Relaxed structures: P-3m1 SrMg2As2(10-11) on P-421m BaS3(100)

3 cells of SrMg2As2(10-11) on 4 of BaS3(100), with [1-10-1] along [01-2]; the film is strained by +4.0% and +0.2% in the plane and −0.7% along its normal. The learned potential PET-MAD placed the film on the substrate, for up to three pairs of terminations. DFT then relaxed up to 6 Å on each side of the interface, with the rest of the substrate held and the rest of the film rigid, and the same atoms of each slab alone.

The interface (36 As, 24 Ba, 36 Mg, 72 S and 18 Sr atoms), relaxed in r2SCAN+rVV10:
186
Lattice="8.3276 6.8689 0 -8.3276 6.8689 0 0 0 53.76" pbc="T T F"
S -6.192 8.303 6.862
S -2.028 8.303 6.862
S 2.136 8.303 6.862
S 6.299 8.303 6.862
S -5.072 7.006 7.998
S -0.909 7.006 7.998
S 3.255 7.006 7.998
S 7.419 7.006 7.998
Ba -0.02 3.363 8.332
Ba -4.183 10.231 8.332
Ba -0.02 10.231 8.332
Ba 4.144 10.231 8.332
S -6.19 5.71 9.248
S -2.027 5.71 9.248
S 2.137 5.71 9.248
S 6.301 5.71 9.248
S -2.176 2.168 10.404
S 1.988 2.168 10.404
S -2.176 9.036 10.404
S 1.987 9.037 10.404
S -3.308 3.409 11.631
S 0.856 3.409 11.631
Ba -4.191 6.821 11.563
Ba -0.027 6.821 11.563
Ba 4.136 6.821 11.563
S -3.308 10.277 11.631
S 0.856 10.277 11.631
Ba -0.027 13.69 11.563
S -2.177 4.665 12.823
S 1.986 4.665 12.823
S -2.177 11.534 12.823
S 1.987 11.534 12.823
S -6.15 8.1 13.796
S -1.987 8.1 13.796
S 2.177 8.1 13.796
S 6.341 8.1 13.796
Ba -4.164 3.434 15.027
Ba 0 3.434 15.027
Ba 4.164 3.434 15.027
S -5.028 6.869 15.027
S -0.864 6.869 15.027
S 3.3 6.869 15.027
S 7.464 6.869 15.027
Ba 0 10.303 15.027
S -6.15 5.638 16.258
S -1.986 5.638 16.258
S 2.177 5.638 16.258
S 6.341 5.638 16.258
S -2.177 2.204 17.231
S 1.986 2.204 17.231
S -2.177 9.072 17.231
S 1.987 9.072 17.231
Ba 0 0 18.462
S -3.3 3.434 18.462
S 0.864 3.434 18.462
Ba -4.164 6.869 18.462
Ba 0 6.869 18.462
Ba 4.164 6.869 18.462
S -3.3 10.303 18.462
S 0.864 10.303 18.462
S -2.177 4.665 19.692
S 1.986 4.665 19.692
S -2.177 11.534 19.692
S 1.987 11.534 19.692
S -6.15 8.1 20.665
S -1.987 8.1 20.665
S 2.177 8.1 20.665
S 6.341 8.1 20.665
Ba -0.008 3.421 21.904
S -5.027 6.867 21.897
S -0.856 6.861 21.883
S 3.305 6.876 21.9
S 7.474 6.884 21.905
Ba -4.147 10.288 21.888
Ba 0.032 10.292 21.949
Ba -4.168 3.436 21.95
S -1.979 5.635 23.138
S 2.176 5.635 23.136
S 6.34 5.651 23.142
S -6.159 5.663 23.156
S 1.968 2.222 24.103
S -2.097 9.022 24.061
S -2.241 2.267 24.227
S 2.009 9.135 24.288
S -3.293 10.311 25.179
Ba -0.04 0.087 25.277
Ba 0.02 6.76 25.273
Ba 4.154 6.793 25.282
Ba -4.162 6.959 25.264
S 0.885 3.486 25.371
S -3.36 3.567 25.423
S 0.87 10.416 25.501
S -2.154 11.496 26.434
S 2.01 11.834 26.528
S 2.128 4.676 26.58
S -2.074 4.814 26.556
Mg -2.924 10.438 28.562
Mg -2.981 5.693 28.73
As -4.239 8.065 28.953
Mg 5.305 8.151 28.997
As 4.038 5.889 29.158
Sr 1.713 3.544 29.297
Sr -6.606 5.689 29.439
As 4.061 10.357 29.355
As -0.511 1.198 29.546
As -0.519 5.877 29.633
Sr 1.726 8.178 29.557
As -0.557 10.373 29.735
Mg 6.555 5.777 30.438
Mg -1.811 8.114 30.393
Mg -1.751 3.555 30.473
Mg -4.704 8.103 31.72
Mg 3.605 5.831 31.809
Mg 3.628 10.395 31.912
As 2.339 3.526 32.489
As -5.992 5.833 32.543
As 2.325 8.108 32.585
Sr 0.035 1.238 32.768
Sr 0.014 5.834 32.786
Sr -0.006 10.398 32.813
As 6.02 5.831 33.047
As -2.327 8.102 33.027
As -2.257 3.526 33.084
Mg -3.574 5.817 33.767
Mg 4.754 8.107 33.767
Mg -3.574 10.396 33.767
Mg 1.872 3.544 35.176
Mg -6.456 5.833 35.176
Mg 1.872 8.123 35.176
As 0.582 1.255 35.909
As 0.582 5.835 35.909
As 0.582 10.414 35.909
Sr -1.728 3.532 36.15
Sr 6.6 5.822 36.15
Sr -1.728 8.111 36.15
As -4.037 5.813 36.394
As 4.29 8.102 36.394
As -4.037 10.392 36.394
Mg 3.003 5.817 37.13
Mg -5.325 8.107 37.13
Mg 3.003 10.396 37.13
Mg 0.121 1.254 38.539
Mg 0.121 5.833 38.539
Mg 0.121 10.412 38.539
As -1.169 3.545 39.273
As -1.169 8.124 39.273
As -1.169 12.703 39.273
Sr -3.478 5.822 39.514
Sr 4.849 8.111 39.514
Sr -3.478 10.401 39.514
As 2.54 5.813 39.758
As -5.788 8.102 39.758
As 2.54 10.392 39.758
Mg 1.252 3.527 40.494
Mg 1.252 8.107 40.494
Mg 1.252 12.686 40.494
Mg -1.63 3.544 41.903
Mg 6.698 5.833 41.903
Mg -1.63 8.123 41.903
As -2.912 5.83 42.596
As 5.415 8.119 42.596
As -2.912 10.409 42.596
Sr 3.112 5.822 42.868
Sr -5.216 8.112 42.868
Sr 3.112 10.402 42.868
As 0.789 3.537 43.143
As 0.789 8.116 43.143
As 0.789 12.695 43.143
Mg -0.513 1.25 43.863
Mg -0.513 5.829 43.863
Mg -0.513 10.408 43.863
Mg -3.443 5.827 45.196
Mg 4.884 8.117 45.196
Mg -3.443 10.406 45.196
As 3.654 5.826 46.001
As -4.673 8.116 46.001
As 3.654 10.405 46.001
Sr 1.409 3.538 46.232
Sr -6.918 5.827 46.232
Sr 1.41 8.117 46.232
As -0.945 1.249 46.505
As -0.945 5.828 46.505
As -0.945 10.407 46.505
Mg -2.21 3.54 46.84
Mg 6.118 5.83 46.84
Mg -2.21 8.119 46.84

The strained slab of P-3m1 SrMg2As2(10-11) alone (36 As, 36 Mg and 18 Sr atoms), relaxed in r2SCAN+rVV10:
90
Lattice="8.3276 6.8689 0 -8.3276 6.8689 0 0 0 32" pbc="T T F"
Mg -2.994 5.856 6.994
Mg 5.334 8.146 6.994
Mg -2.994 10.436 6.994
As -4.265 3.565 7.33
As 4.063 5.855 7.33
As -4.265 8.145 7.33
Sr 1.711 3.561 7.601
Sr -6.616 5.851 7.601
Sr 1.711 8.14 7.601
As -0.536 1.272 7.834
As -0.536 5.851 7.834
As -0.536 10.431 7.834
Mg -1.762 3.564 8.638
Mg 6.566 5.853 8.638
Mg -1.762 8.143 8.638
Mg 3.633 5.851 9.971
Mg -4.695 8.14 9.971
Mg 3.633 10.43 9.971
As 2.333 3.563 10.691
As -5.995 5.852 10.691
As 2.333 8.142 10.691
Sr 0.01 1.272 10.967
Sr 0.01 5.852 10.967
Sr 0.01 10.431 10.967
As -2.296 3.559 11.237
As 6.032 5.849 11.237
As -2.296 8.139 11.237
Mg -3.577 5.846 11.933
Mg 4.751 8.136 11.933
Mg -3.577 10.426 11.933
Mg 1.869 3.573 13.342
Mg -6.458 5.862 13.342
Mg 1.869 8.152 13.342
As 0.579 1.285 14.075
As 0.579 5.864 14.075
As 0.579 10.443 14.075
Sr -1.73 3.561 14.316
Sr 6.597 5.851 14.316
Sr -1.73 8.141 14.316
As 4.288 3.553 14.56
As -4.04 5.842 14.56
As 4.288 8.132 14.56
Mg 3 5.846 15.296
Mg -5.327 8.136 15.296
Mg 3 10.426 15.296
Mg 0.119 1.283 16.705
Mg 0.118 5.862 16.705
Mg 0.119 10.442 16.705
As -1.172 3.574 17.439
As -1.172 8.153 17.439
As -1.172 12.733 17.439
Sr -3.481 5.851 17.68
Sr 4.847 8.141 17.68
Sr -3.481 10.43 17.68
As 2.537 5.842 17.923
As -5.791 8.132 17.923
As 2.537 10.421 17.923
Mg 1.249 3.557 18.66
Mg -7.078 5.846 18.66
Mg 1.249 8.136 18.66
Mg -1.632 3.573 20.069
Mg 6.695 5.862 20.069
Mg -1.632 8.152 20.069
As -2.915 5.859 20.762
As 5.413 8.149 20.762
As -2.915 10.438 20.762
Sr 3.109 5.852 21.033
Sr -5.218 8.141 21.033
Sr 3.109 10.431 21.033
As 0.786 3.566 21.309
As 0.786 8.145 21.309
As 0.786 12.725 21.309
Mg -0.516 1.279 22.029
Mg -0.516 5.858 22.029
Mg -0.516 10.438 22.029
Mg -3.446 5.857 23.362
Mg 4.881 8.146 23.362
Mg -3.446 10.436 23.362
As 3.652 5.856 24.167
As -4.676 8.145 24.167
As 3.652 10.435 24.167
Sr 1.407 3.567 24.398
Sr -6.921 5.857 24.398
Sr 1.407 8.146 24.398
As -0.948 1.278 24.671
As -0.948 5.857 24.671
As -0.948 10.437 24.671
Mg -2.212 3.569 25.006
Mg 6.115 5.859 25.006
Mg -2.212 8.148 25.006
